Relaxed point defects in TiB2O5 (Pbcn)

Each is one defect in a periodic cell, named by the atoms that it adds and removes. Nearby atoms may have rearranged, and its site needn't be the most stable one. Unless it was free, the lattice is the bulk crystal's, which may come from another functional.

One O vacancy (B32O79Ti16, charge +2), loosely relaxed in r2SCAN:
127
Lattice="6.4074 -9.8453 0 6.4074 9.8453 0 6.4074 0 10.5615" pbc="T T T"
O 8.425 -5.367 0.164
B 7.121 -5.066 0.161
O 7.455 -0.614 0.303
O 8.535 4.342 0.294
O 1.07 -0.493 0.371
O 8.518 -2.731 0.618
O 7.522 2.203 0.629
B 7.481 3.566 0.749
O 8.469 7.186 0.651
B 8.507 -1.375 0.761
B 2.129 -1.302 0.803
O 6.242 -5.34 1.103
Ti 9.659 -4.017 1.34
O 3.222 -0.685 1.344
O 9.57 -0.714 1.345
Ti 6.425 0.917 1.347
O 6.398 4.206 1.303
Ti 9.542 5.857 1.325
Ti 12.671 0.693 1.442
B 5.37 -6.169 1.758
B 4.294 -1.361 1.887
B 10.61 -1.365 1.924
O 12.057 2.338 1.861
B 5.327 3.555 1.863
O 4.293 -2.728 1.993
O 5.316 2.198 2.029
O 10.696 -2.707 2.079
O 5.367 -0.618 2.327
O 4.244 4.308 2.285
O 10.655 4.26 2.286
O 11.676 -0.579 2.389
O 8.538 -4.37 2.916
O 13.868 0.534 2.946
O 7.476 0.558 2.968
O 8.545 5.493 2.952
O 8.512 -7.198 3.198
O 7.524 -2.24 3.263
O 8.52 2.671 3.277
O 7.48 7.603 3.273
B 8.538 -8.546 3.388
B 7.488 -3.599 3.383
B 8.537 1.313 3.422
B 7.47 6.237 3.401
Ti 9.579 -5.901 3.937
O 6.403 -4.254 3.917
O 6.4 5.579 3.949
Ti 6.414 -0.96 3.975
O 3.188 0.652 3.971
O 9.616 0.664 3.981
Ti 9.63 3.955 3.952
Ti 12.839 -0.982 4.076
B 5.341 -3.607 4.502
B 11.737 -3.633 4.528
B 4.267 1.307 4.523
O 10.684 -7.176 4.649
B 10.688 1.306 4.551
O 5.317 -2.252 4.663
O 11.735 -2.27 4.714
O 10.735 2.667 4.651
O 10.661 -4.378 4.944
O 10.684 5.476 4.95
O 11.755 0.548 4.998
O 5.339 0.558 4.969
O 8.537 -5.523 5.567
O 7.469 -0.598 5.605
O 13.893 -0.603 5.636
O 8.567 4.317 5.598
O 8.523 -2.712 5.892
O 7.511 2.208 5.903
O 13.894 2.211 5.882
O 8.54 7.133 5.883
B 8.538 -1.352 6.046
B 13.879 3.575 6.018
B 14.97 -1.361 6.068
B 7.497 3.568 6.05
O 12.837 -5.632 6.634
Ti 9.615 -4.003 6.575
O 9.611 -0.71 6.617
O 16.028 -0.714 6.645
Ti 6.407 0.918 6.586
Ti 12.82 0.937 6.622
O 12.808 4.221 6.589
Ti 9.636 5.839 6.56
B 11.741 -6.283 7.158
B 10.684 -1.363 7.17
B 11.751 3.574 7.17
B 10.696 8.475 7.191
O 11.71 -7.641 7.293
O 10.718 -2.722 7.303
O 11.734 2.217 7.348
O 10.716 7.114 7.319
O 10.689 -5.508 7.611
O 5.356 -0.609 7.633
O 11.752 -0.593 7.614
O 10.671 4.323 7.609
O 8.543 -4.349 8.212
O 14.955 -4.347 8.233
O 7.474 0.573 8.238
O 13.9 0.561 8.255
O 13.871 -2.235 8.522
O 14.931 2.683 8.525
O 7.532 -2.218 8.553
O 8.497 2.692 8.581
B 14.016 -3.532 8.746
B 8.542 1.328 8.673
B 14.968 1.327 8.696
B 13.896 6.26 8.667
Ti 9.582 -5.847 9.208
Ti 6.426 -0.935 9.218
Ti 12.805 -0.869 9.229
Ti 9.643 3.988 9.222
O 12.816 5.623 9.224
O 9.615 0.69 9.251
O 16.048 0.705 9.274
O 13.015 -4.193 9.652
B 10.684 1.336 9.821
B 17.113 1.385 9.815
B 11.76 6.269 9.815
O 10.724 -7.105 9.939
B 11.687 -3.514 9.92
O 11.693 -2.19 9.931
O 10.675 2.697 10.003
O 11.759 7.632 9.984
O 10.651 -4.314 10.219
O 11.766 0.587 10.239
O 18.195 0.637 10.285
O 10.693 5.506 10.259

One O vacancy (B32O79Ti16, charge +1, atomic moments summing to 0.9 μB), loosely relaxed in r2SCAN:
127
Lattice="6.4074 -9.8453 0 6.4074 9.8453 0 6.4074 0 10.5615" pbc="T T T"
O 8.42 -5.375 0.164
B 7.117 -5.056 0.166
O 7.461 -0.616 0.304
O 8.54 4.331 0.304
O 1.079 -0.509 0.352
O 8.52 -2.731 0.613
O 7.517 2.198 0.624
O 8.483 7.175 0.637
B 8.519 -1.374 0.763
B 2.128 -1.309 0.78
B 7.483 3.559 0.752
O 6.243 -5.311 1.119
Ti 9.662 -4.015 1.346
O 3.219 -0.691 1.335
O 9.575 -0.713 1.349
Ti 6.424 0.909 1.345
O 6.4 4.201 1.304
Ti 9.545 5.854 1.329
Ti 12.701 0.737 1.438
B 5.374 -6.146 1.791
B 4.287 -1.362 1.887
B 10.622 -1.354 1.944
O 12.03 2.384 1.896
B 5.328 3.549 1.863
O 4.291 -2.726 2.006
O 5.317 2.192 2.028
O 10.685 -2.712 2.073
O 5.362 -0.617 2.326
O 4.246 4.3 2.283
O 10.658 4.312 2.306
O 11.664 -0.598 2.434
O 8.539 -4.377 2.923
O 8.534 5.483 2.949
O 7.475 0.565 2.961
O 13.876 0.523 3.061
O 8.533 -7.211 3.224
O 7.477 7.59 3.249
O 7.526 -2.243 3.261
O 8.518 2.683 3.258
B 8.543 -8.565 3.441
B 7.493 -3.602 3.387
B 8.534 1.326 3.415
B 7.457 6.235 3.397
Ti 9.587 -5.908 3.942
O 6.406 -4.251 3.927
Ti 12.833 -0.955 4.017
Ti 6.42 -0.949 3.968
O 3.224 0.657 4.001
O 9.601 0.677 3.986
Ti 9.622 3.962 3.953
O 6.396 5.576 3.959
B 5.342 -3.601 4.503
B 11.74 -3.618 4.549
B 4.298 1.323 4.53
B 10.677 1.317 4.551
O 10.724 2.68 4.647
O 10.719 -7.16 4.656
O 11.753 -2.272 4.739
O 5.324 -2.246 4.664
O 10.681 5.487 4.947
O 10.659 -4.379 4.955
O 5.373 0.572 4.963
O 11.732 0.556 5.006
O 8.535 -5.536 5.572
O 7.479 -0.604 5.594
O 8.562 4.326 5.599
O 13.873 -0.602 5.661
O 8.522 -2.72 5.887
O 7.522 2.212 5.905
O 13.894 2.2 5.882
O 8.538 7.138 5.883
B 8.541 -1.363 6.042
B 13.875 3.561 6.022
B 14.952 -1.349 6.07
B 7.498 3.57 6.053
O 12.838 -5.633 6.641
Ti 9.612 -4.017 6.58
O 9.614 -0.722 6.61
O 16.024 -0.709 6.639
Ti 6.424 0.914 6.59
Ti 12.81 0.918 6.596
O 12.801 4.208 6.586
Ti 9.632 5.847 6.558
B 11.743 -6.29 7.159
B 10.684 -1.375 7.168
B 11.742 3.556 7.166
B 10.698 8.485 7.176
O 11.716 -7.648 7.292
O 10.713 -2.732 7.314
O 11.722 2.204 7.337
O 10.713 7.121 7.314
O 10.687 -5.52 7.609
O 5.365 -0.609 7.605
O 11.746 -0.604 7.619
O 10.666 4.315 7.608
O 8.54 -4.352 8.214
O 14.954 -4.34 8.237
O 7.498 0.567 8.214
O 13.878 0.563 8.257
O 13.873 -2.229 8.519
O 14.907 2.686 8.52
O 7.521 -2.218 8.551
O 8.496 2.691 8.585
B 14.014 -3.526 8.75
B 8.552 1.326 8.663
B 14.951 1.329 8.685
B 13.895 6.269 8.667
Ti 9.583 -5.86 9.211
Ti 6.408 -0.913 9.241
Ti 12.8 -0.866 9.229
O 9.625 0.691 9.243
O 16.032 0.699 9.238
Ti 9.645 3.984 9.221
O 12.816 5.62 9.226
O 13.011 -4.191 9.644
B 10.688 1.34 9.818
B 17.125 1.359 9.76
B 11.758 6.266 9.811
O 10.711 -7.124 9.915
B 11.683 -3.514 9.923
O 11.688 -2.191 9.935
O 10.682 2.699 10.003
O 11.739 7.624 9.976
O 10.651 -4.32 10.218
O 11.765 0.587 10.242
O 18.211 0.631 10.176
O 10.69 5.497 10.256

One Ti vacancy (B32O80Ti15, charge -4), loosely relaxed in r2SCAN:
127
Lattice="6.4074 -9.8453 0 6.4074 9.8453 0 6.4074 0 10.5615" pbc="T T T"
O 8.496 -5.628 0.289
O 1.14 -0.763 0.31
O 7.416 -0.628 0.299
O 8.566 4.295 0.352
B 7.447 -6.562 0.515
O 2.237 -2.82 0.634
O 8.39 -2.788 0.591
O 7.502 2.187 0.615
B 8.47 -1.428 0.724
B 2.186 -1.454 0.788
B 7.492 3.544 0.779
O 6.406 -6.144 1.319
Ti 9.513 -4.104 1.273
O 9.558 -0.807 1.254
Ti 6.406 0.88 1.319
O 6.406 4.19 1.32
O 3.255 -0.806 1.385
Ti 9.707 5.742 1.365
B 10.628 -1.456 1.849
B 4.343 -1.427 1.915
B 5.32 3.544 1.861
O 4.422 -2.788 2.05
O 10.577 -2.822 2.003
O 5.31 2.187 2.022
B 11.774 3.284 2.124
O 11.674 -0.765 2.327
O 5.398 -0.628 2.339
O 10.724 4.218 2.35
O 4.247 4.296 2.288
O 11.734 2.087 2.736
O 7.512 0.591 2.928
O 8.555 5.517 2.933
O 8.5 -4.379 2.966
O 14.014 0.493 3.136
O 7.554 7.638 3.185
O 8.613 -7.194 3.271
O 7.558 -2.203 3.316
B 8.602 1.413 3.285
O 8.409 2.774 3.263
B 7.488 -3.561 3.427
B 7.483 6.309 3.359
B 8.628 -8.57 3.461
O 9.778 0.858 3.596
Ti 12.826 -0.804 3.74
B 10.991 1.622 3.912
O 6.403 5.667 3.928
Ti 9.633 -5.862 3.953
O 6.379 -4.177 3.961
Ti 6.46 -0.858 4.001
O 3.366 0.709 3.995
Ti 9.555 4.032 4.006
B 5.308 -3.505 4.505
B 11.756 -3.486 4.522
B 4.415 1.388 4.543
O 10.798 -7.089 4.681
O 11.766 -2.16 4.697
O 5.326 -2.149 4.666
O 10.638 2.818 4.683
O 11.826 0.715 4.771
O 10.634 5.608 4.937
O 10.679 -4.289 4.955
O 5.49 0.654 4.97
O 8.571 -5.524 5.592
O 7.501 -0.579 5.634
O 13.839 -0.556 5.666
O 8.519 4.401 5.655
O 8.494 -2.731 5.911
O 13.925 2.216 5.869
O 8.503 7.194 5.918
O 7.548 2.245 5.994
B 13.901 3.558 6.023
B 8.529 -1.379 6.074
B 14.911 -1.283 6.068
B 7.494 3.593 6.11
Ti 12.709 0.912 6.421
O 12.8 -5.614 6.644
Ti 9.61 -4.025 6.601
O 9.611 -0.735 6.6
O 16.018 -0.649 6.599
O 12.828 4.231 6.556
Ti 9.61 5.918 6.6
Ti 6.514 0.914 6.779
B 10.692 -1.379 7.127
B 11.726 3.593 7.09
B 10.717 8.562 7.131
B 11.727 -6.287 7.177
O 11.673 2.245 7.203
O 11.704 -7.63 7.33
O 10.726 -2.731 7.291
O 10.716 7.195 7.284
O 5.384 -0.557 7.532
O 10.701 4.401 7.545
O 10.65 -5.524 7.609
O 11.721 -0.581 7.564
O 8.54 -4.291 8.244
O 13.73 0.654 8.233
O 14.993 -4.239 8.262
O 7.394 0.715 8.43
O 7.452 -2.162 8.503
O 13.895 -2.151 8.537
O 8.582 2.818 8.516
O 14.831 2.755 8.518
B 13.913 -3.507 8.694
B 14.806 1.388 8.657
B 13.87 6.358 8.678
Ti 9.586 -5.861 9.248
O 12.841 -4.178 9.237
Ti 12.76 -0.858 9.199
O 15.855 0.708 9.204
Ti 9.665 4.03 9.193
B 8.23 1.622 9.287
O 12.816 5.665 9.271
Ti 6.395 -0.803 9.46
O 9.443 0.858 9.602
B 17 1.275 9.739
B 11.733 -3.562 9.773
B 11.738 6.308 9.841
O 11.664 -2.204 9.887
B 10.619 1.413 9.914
O 17.015 2.651 9.929
O 10.812 2.774 9.935
O 11.669 7.637 10.018
O 18.021 0.493 10.063
O 10.72 -4.379 10.234
O 11.708 0.591 10.273
O 10.663 5.518 10.265
O 13.894 -7.759 10.464

One Ti vacancy (B32O80Ti15, charge -3, atomic moments summing to 0.9 μB), loosely relaxed in r2SCAN:
127
Lattice="6.4074 -9.8453 0 6.4074 9.8453 0 6.4074 0 10.5615" pbc="T T T"
O 8.489 -5.645 0.288
O 1.147 -0.761 0.297
O 7.416 -0.626 0.298
O 8.567 4.297 0.35
B 7.446 -6.562 0.508
O 2.229 -2.82 0.639
O 8.392 -2.787 0.596
O 7.508 2.187 0.62
B 8.469 -1.424 0.723
B 2.189 -1.453 0.789
B 7.494 3.544 0.779
O 9.562 -0.804 1.249
O 6.404 -6.176 1.319
Ti 9.518 -4.094 1.283
Ti 6.407 0.886 1.32
O 6.407 4.189 1.319
O 3.252 -0.804 1.389
Ti 9.701 5.751 1.356
B 10.625 -1.453 1.848
B 4.344 -1.425 1.916
B 5.319 3.545 1.859
O 4.419 -2.788 2.044
O 10.585 -2.82 1.997
O 5.305 2.187 2.017
B 11.77 3.285 2.131
O 11.668 -0.762 2.34
O 5.398 -0.627 2.339
O 4.247 4.298 2.289
O 10.729 4.204 2.351
O 11.736 2.084 2.761
O 7.51 0.596 2.935
O 8.572 5.522 2.947
O 8.503 -4.374 2.965
O 13.983 0.536 3.107
O 7.551 7.649 3.203
O 8.589 -7.169 3.262
O 7.557 -2.203 3.318
B 8.6 1.41 3.291
O 8.421 2.774 3.267
B 7.487 -3.561 3.427
B 7.499 6.312 3.369
B 8.611 -8.534 3.454
O 9.778 0.853 3.609
Ti 12.789 -0.828 3.755
O 6.416 5.67 3.934
Ti 9.636 -5.85 3.955
O 6.378 -4.182 3.956
Ti 6.456 -0.865 4.001
O 3.33 0.714 3.986
B 10.986 1.593 3.963
Ti 9.553 4.023 4.018
B 5.308 -3.515 4.506
B 11.76 -3.501 4.523
B 4.389 1.382 4.54
O 10.78 -7.096 4.676
O 5.324 -2.159 4.666
O 11.766 -2.169 4.699
O 10.648 2.809 4.688
O 11.828 0.699 4.79
O 10.635 5.595 4.939
O 10.684 -4.296 4.952
O 5.46 0.643 4.971
O 8.572 -5.517 5.594
O 7.494 -0.576 5.637
O 13.844 -0.552 5.641
O 8.521 4.393 5.654
O 8.495 -2.724 5.913
O 13.93 2.219 5.872
O 8.505 7.198 5.911
O 7.54 2.243 5.987
B 13.905 3.564 6.025
B 8.529 -1.37 6.073
B 14.915 -1.28 6.057
B 7.488 3.592 6.106
Ti 12.727 0.922 6.447
O 12.797 -5.613 6.638
Ti 9.611 -4.014 6.599
O 9.611 -0.726 6.599
O 16.019 -0.65 6.599
O 12.831 4.232 6.562
Ti 9.61 5.922 6.6
Ti 6.494 0.922 6.751
B 10.693 -1.371 7.127
B 11.732 3.592 7.094
B 10.713 8.566 7.142
B 11.723 -6.281 7.175
O 11.681 2.243 7.211
O 11.698 -7.627 7.328
O 10.724 -2.724 7.29
O 10.714 7.198 7.291
O 10.699 4.393 7.546
O 10.648 -5.517 7.608
O 5.378 -0.553 7.557
O 11.729 -0.577 7.562
O 8.537 -4.298 8.247
O 13.761 0.644 8.23
O 14.992 -4.253 8.26
O 7.392 0.697 8.409
O 7.455 -2.172 8.5
O 13.898 -2.161 8.536
O 14.849 2.749 8.523
O 8.57 2.806 8.513
B 13.913 -3.516 8.693
B 14.833 1.383 8.66
B 13.868 6.343 8.677
Ti 9.584 -5.852 9.246
O 12.842 -4.184 9.243
Ti 12.764 -0.867 9.198
O 15.892 0.715 9.213
B 8.233 1.59 9.238
Ti 9.667 4.021 9.183
O 12.804 5.669 9.267
Ti 6.434 -0.832 9.443
O 9.442 0.851 9.591
B 17.017 1.314 9.747
B 11.734 -3.561 9.773
B 11.722 6.312 9.832
O 11.665 -2.204 9.884
B 10.62 1.409 9.909
O 17.039 2.679 9.939
O 10.8 2.773 9.931
O 11.672 7.648 10
O 18.055 0.54 10.094
O 10.717 -4.374 10.234
O 11.711 0.595 10.266
O 10.648 5.522 10.252
O 13.886 -7.765 10.439

One B vacancy (B31O80Ti16, charge -3), loosely relaxed in r2SCAN:
127
Lattice="6.4074 -9.8453 0 6.4074 9.8453 0 6.4074 0 10.5615" pbc="T T T"
O 1.052 -0.567 0.252
O 7.463 -0.619 0.292
O 8.653 -5.55 0.44
O 8.566 4.359 0.356
O 7.505 -7.66 0.628
O 8.481 -2.767 0.619
O 2.211 -2.597 0.581
O 7.529 2.217 0.624
B 8.505 -1.408 0.746
B 2.182 -1.225 0.732
B 7.518 3.576 0.785
B 7.706 -6.394 1.257
O 9.573 -0.758 1.297
O 3.163 -0.503 1.305
Ti 6.41 0.897 1.309
O 6.429 4.212 1.347
O 6.484 -5.627 1.442
Ti 9.63 -4.034 1.355
Ti 12.861 0.943 1.394
Ti 9.699 6.081 1.484
B 10.679 -1.38 1.833
B 5.378 -6.237 1.923
O 10.769 -2.737 1.922
B 5.359 3.556 1.906
O 5.335 2.195 2.017
O 11.664 2.254 2.036
O 11.685 -0.602 2.286
O 5.433 -0.537 2.298
O 4.019 -2.435 2.392
B 3.988 -0.918 2.408
O 4.31 4.302 2.382
O 10.726 4.427 2.38
O 8.29 -6.675 2.618
O 13.696 0.503 2.947
O 7.521 0.616 2.934
O 8.663 -4.224 3.043
O 8.543 5.502 2.997
O 7.52 -2.188 3.208
O 8.555 2.738 3.236
O 7.511 7.612 3.239
B 7.555 -3.533 3.439
B 8.574 1.381 3.376
B 7.471 6.27 3.432
O 3.541 -0.214 3.627
Ti 9.419 -6.105 3.792
Ti 6.448 -0.902 3.919
Ti 12.858 -0.855 3.861
Ti 9.651 4.035 3.943
O 6.485 -4.193 4.012
O 9.637 0.734 3.951
O 6.411 5.619 4
B 4.126 0.835 4.269
O 10.1 -7.715 4.372
B 11.706 -3.565 4.514
B 10.709 1.375 4.521
B 5.409 -3.554 4.586
O 11.639 -2.225 4.586
O 10.722 2.732 4.681
O 5.428 -2.204 4.758
O 5.366 0.556 4.906
O 10.696 -4.416 4.988
O 11.742 0.592 4.981
O 10.732 5.532 5.003
O 8.536 -5.567 5.557
O 7.514 -0.558 5.57
O 13.846 -0.627 5.629
O 8.577 4.344 5.621
O 8.525 -2.713 5.864
O 7.491 2.239 5.864
O 13.883 2.201 5.894
O 8.524 7.111 5.916
B 8.55 -1.356 6.018
B 14.926 -1.37 6.029
B 13.88 3.557 6.045
B 7.505 3.59 6.057
Ti 9.641 -4.043 6.527
Ti 6.369 0.927 6.533
O 9.626 -0.723 6.593
O 16.02 -0.711 6.558
Ti 12.815 0.905 6.577
O 12.818 4.207 6.632
Ti 9.637 5.827 6.635
O 12.85 -5.612 6.655
B 10.705 -1.38 7.13
B 10.695 8.506 7.127
O 11.679 -7.61 7.215
B 11.742 -6.246 7.178
B 11.73 3.562 7.193
O 10.731 -2.733 7.259
O 11.706 2.201 7.313
O 10.71 7.152 7.318
O 5.348 -0.569 7.549
O 10.69 -5.485 7.637
O 11.755 -0.607 7.597
O 10.676 4.33 7.641
O 8.572 -4.308 8.24
O 7.453 0.618 8.191
O 13.864 0.621 8.242
O 14.965 -4.327 8.28
O 7.5 -2.188 8.51
O 13.91 -2.211 8.534
O 8.501 2.728 8.536
O 14.894 2.758 8.575
B 13.895 -3.565 8.707
B 8.515 1.369 8.658
B 14.922 1.398 8.688
B 13.916 6.303 8.675
Ti 6.4 -0.882 9.246
Ti 12.798 -0.917 9.236
O 9.603 0.711 9.193
O 16.004 0.736 9.213
O 12.841 5.652 9.248
Ti 9.603 -5.795 9.317
O 12.824 -4.21 9.273
Ti 9.556 4.002 9.342
B 10.674 1.346 9.781
B 17.103 1.357 9.776
B 11.744 6.285 9.786
O 10.708 -7.125 9.917
B 11.753 -3.569 9.851
O 11.721 -2.205 9.95
O 11.698 7.644 9.9
O 10.694 2.695 9.958
O 11.755 0.595 10.206
O 18.146 0.581 10.19
O 10.692 5.511 10.235
O 10.71 -4.301 10.357

One B vacancy (B31O80Ti16, charge -2, atomic moments summing to 0.9 μB), loosely relaxed in r2SCAN:
127
Lattice="6.4074 -9.8453 0 6.4074 9.8453 0 6.4074 0 10.5615" pbc="T T T"
O 7.473 -0.606 0.286
O 1.054 -0.545 0.274
O 8.559 4.366 0.345
O 8.634 -5.517 0.413
O 8.499 -2.746 0.603
O 2.196 -2.592 0.587
O 7.531 2.222 0.623
B 8.517 -1.386 0.739
B 2.185 -1.22 0.732
O 7.648 -7.677 0.767
B 7.516 3.581 0.777
B 7.687 -6.323 1.217
Ti 9.636 -4.023 1.302
O 9.579 -0.737 1.304
O 3.182 -0.506 1.288
Ti 6.418 0.897 1.3
O 6.424 4.214 1.34
O 6.443 -5.615 1.353
Ti 12.871 0.902 1.479
Ti 9.688 6.073 1.474
B 5.361 -6.241 1.893
B 10.666 -1.371 1.854
B 5.365 3.551 1.903
O 10.737 -2.73 1.962
O 5.336 2.195 2.02
O 11.697 2.252 2.039
O 11.684 -0.604 2.31
O 5.443 -0.548 2.294
O 4.017 -2.44 2.38
B 3.996 -0.927 2.39
O 4.31 4.299 2.39
O 10.718 4.41 2.363
O 8.203 -6.558 2.619
O 7.525 0.6 2.929
O 8.626 -4.295 3.015
O 13.707 0.481 3.006
O 8.538 5.489 2.99
O 7.543 -2.222 3.214
O 8.557 2.723 3.239
O 7.481 7.588 3.256
B 7.532 -3.567 3.427
B 8.576 1.365 3.378
B 7.462 6.241 3.428
O 3.533 -0.202 3.603
Ti 9.519 -6.016 3.875
Ti 6.454 -0.916 3.914
Ti 12.838 -0.898 3.915
Ti 9.653 4.022 3.943
O 6.461 -4.216 3.991
O 9.633 0.716 3.96
O 6.401 5.573 3.985
B 4.127 0.835 4.232
O 10.077 -7.684 4.284
B 11.699 -3.619 4.499
B 10.702 1.356 4.538
B 5.394 -3.561 4.574
O 11.63 -2.278 4.601
O 5.428 -2.211 4.744
O 10.723 2.715 4.685
O 10.672 -4.478 4.947
O 5.351 0.594 4.886
O 11.73 0.571 5.005
O 10.723 5.529 5.001
O 8.551 -5.571 5.559
O 7.503 -0.56 5.571
O 13.841 -0.64 5.64
O 8.578 4.337 5.62
O 8.526 -2.712 5.869
O 7.485 2.238 5.871
O 13.892 2.195 5.885
O 8.526 7.108 5.912
B 14.928 -1.376 6.038
B 8.542 -1.349 6.024
B 13.885 3.546 6.04
B 7.503 3.591 6.056
Ti 6.36 0.929 6.534
O 12.846 -5.606 6.648
Ti 9.624 -4.026 6.564
O 9.617 -0.717 6.6
O 16.017 -0.709 6.562
Ti 12.82 0.903 6.596
O 12.828 4.205 6.622
Ti 9.638 5.833 6.627
B 10.698 -1.37 7.135
B 10.691 8.509 7.135
O 11.66 -7.601 7.199
B 11.738 -6.236 7.174
O 10.732 -2.73 7.25
B 11.741 3.565 7.192
O 11.72 2.206 7.321
O 10.71 7.154 7.32
O 10.687 -5.475 7.633
O 5.34 -0.561 7.56
O 11.748 -0.603 7.602
O 10.682 4.33 7.641
O 8.569 -4.295 8.23
O 7.449 0.622 8.183
O 13.885 0.615 8.243
O 14.966 -4.329 8.27
O 7.507 -2.169 8.522
O 13.907 -2.214 8.526
O 8.482 2.725 8.556
O 14.917 2.753 8.569
B 13.892 -3.568 8.697
B 8.517 1.362 8.651
B 14.943 1.392 8.694
B 13.916 6.322 8.673
Ti 12.802 -0.915 9.231
O 9.606 0.711 9.183
O 16.024 0.739 9.236
O 12.844 5.666 9.241
Ti 9.609 -5.797 9.321
O 12.821 -4.21 9.266
Ti 6.4 -0.86 9.251
Ti 9.565 4.004 9.314
B 11.753 -3.567 9.848
B 10.676 1.345 9.779
B 17.119 1.369 9.797
B 11.756 6.303 9.786
O 10.718 -7.111 9.932
O 11.706 7.659 9.917
O 11.727 -2.203 9.951
O 10.684 2.697 9.957
O 11.758 0.601 10.205
O 18.178 0.615 10.217
O 10.705 5.523 10.238
O 10.702 -4.292 10.347

One interstitial O atom (B32O81Ti16, charge -2), loosely relaxed in r2SCAN:
129
Lattice="6.4074 -9.8453 0 6.4074 9.8453 0 6.4074 0 10.5615" pbc="T T T"
O 1.025 -0.652 0.348
O 8.534 4.303 0.275
O 8.59 -5.551 0.351
O 7.452 -0.611 0.351
O 7.275 2.273 0.517
O 7.479 -7.647 0.605
O 8.492 7.072 0.58
O 8.495 -2.73 0.686
B 7.392 3.598 0.702
B 7.509 -6.285 0.762
B 2.083 -1.423 0.794
B 8.501 -1.358 0.799
O 4.243 1.539 1.047
O 6.419 -5.644 1.314
Ti 9.612 -4.027 1.32
O 9.607 -0.722 1.331
Ti 12.826 0.902 1.316
O 6.402 4.352 1.306
Ti 9.612 5.796 1.28
O 3.123 -0.81 1.425
Ti 6.015 1.114 1.387
B 5.34 -6.293 1.864
B 4.244 -1.416 1.918
B 10.687 -1.367 1.877
O 4.305 -2.78 2.014
O 10.73 -2.723 2.016
O 11.73 2.196 2.032
B 5.498 3.721 2.145
O 5.305 -0.639 2.338
O 11.75 -0.596 2.322
O 10.669 4.305 2.284
O 10.714 -5.462 2.428
O 5.793 2.511 2.659
O 13.905 0.57 2.936
O 8.537 5.483 2.925
O 8.548 -4.349 2.976
O 7.434 0.543 2.977
O 8.544 -7.157 3.222
O 8.552 2.659 3.196
O 7.488 7.606 3.209
O 7.529 -2.22 3.288
B 8.577 -8.517 3.361
B 7.486 -3.579 3.407
B 8.503 1.293 3.366
B 7.479 6.249 3.365
O 6.391 -4.22 3.933
Ti 6.425 -0.895 3.933
Ti 12.822 -0.93 3.938
O 3.237 0.694 3.946
O 9.599 0.667 3.942
Ti 9.592 3.955 3.919
O 6.405 5.613 3.949
Ti 9.603 -5.87 3.988
B 5.308 -3.566 4.483
B 11.744 -3.583 4.526
B 10.677 1.319 4.487
O 5.303 -2.213 4.639
B 4.272 1.344 4.583
O 10.695 2.68 4.638
O 11.742 -2.225 4.674
O 10.6 -7.157 4.829
O 11.758 0.569 4.915
O 10.65 5.507 4.906
O 10.682 -4.335 4.982
O 5.347 0.594 5.013
O 13.906 -0.57 5.541
O 8.523 4.331 5.537
O 8.53 -5.487 5.6
O 7.468 -0.595 5.622
O 8.524 7.156 5.837
O 8.517 -2.711 5.905
O 7.524 2.203 5.896
O 13.921 2.215 5.874
B 14.957 -1.337 6.003
B 7.476 3.563 6.006
B 13.886 3.566 6.028
B 8.539 -1.351 6.051
O 12.798 -5.639 6.55
Ti 9.615 -4.007 6.607
O 9.621 -0.709 6.598
O 16.034 -0.7 6.576
Ti 6.447 0.919 6.634
Ti 12.805 0.908 6.592
O 12.805 4.216 6.576
Ti 9.592 5.839 6.566
B 10.717 -1.35 7.14
B 11.707 3.562 7.082
B 10.695 8.489 7.141
B 11.744 -6.283 7.156
O 11.689 2.203 7.195
O 10.7 -2.715 7.308
O 10.709 7.132 7.271
O 11.764 -7.634 7.356
O 11.799 -0.616 7.522
O 10.636 4.326 7.488
O 10.677 -5.525 7.594
O 5.35 -0.598 7.604
O 8.537 -4.352 8.236
O 14.936 -4.323 8.157
O 13.922 0.577 8.168
O 7.487 0.557 8.277
O 7.504 -2.232 8.529
O 13.943 -2.189 8.526
O 14.958 2.691 8.49
B 13.896 -3.53 8.632
B 14.96 1.333 8.646
O 8.448 2.705 8.577
B 13.878 6.255 8.672
B 8.523 1.355 8.818
Ti 9.607 -5.869 9.235
O 12.818 -4.196 9.196
Ti 6.417 -0.932 9.238
O 16.028 0.691 9.233
Ti 9.649 3.967 9.19
O 12.787 5.62 9.215
Ti 12.828 -0.855 9.313
O 9.505 0.754 9.513
O 10.805 2.775 9.67
B 11.744 -3.557 9.769
B 17.096 1.335 9.805
B 11.715 6.274 9.783
O 11.698 -2.212 9.936
O 11.711 7.631 9.927
O 10.705 -7.154 9.962
O 11.86 0.586 10.006
O 10.683 -4.352 10.213
O 18.162 0.572 10.243
B 10.637 1.385 10.174
O 10.638 5.542 10.218
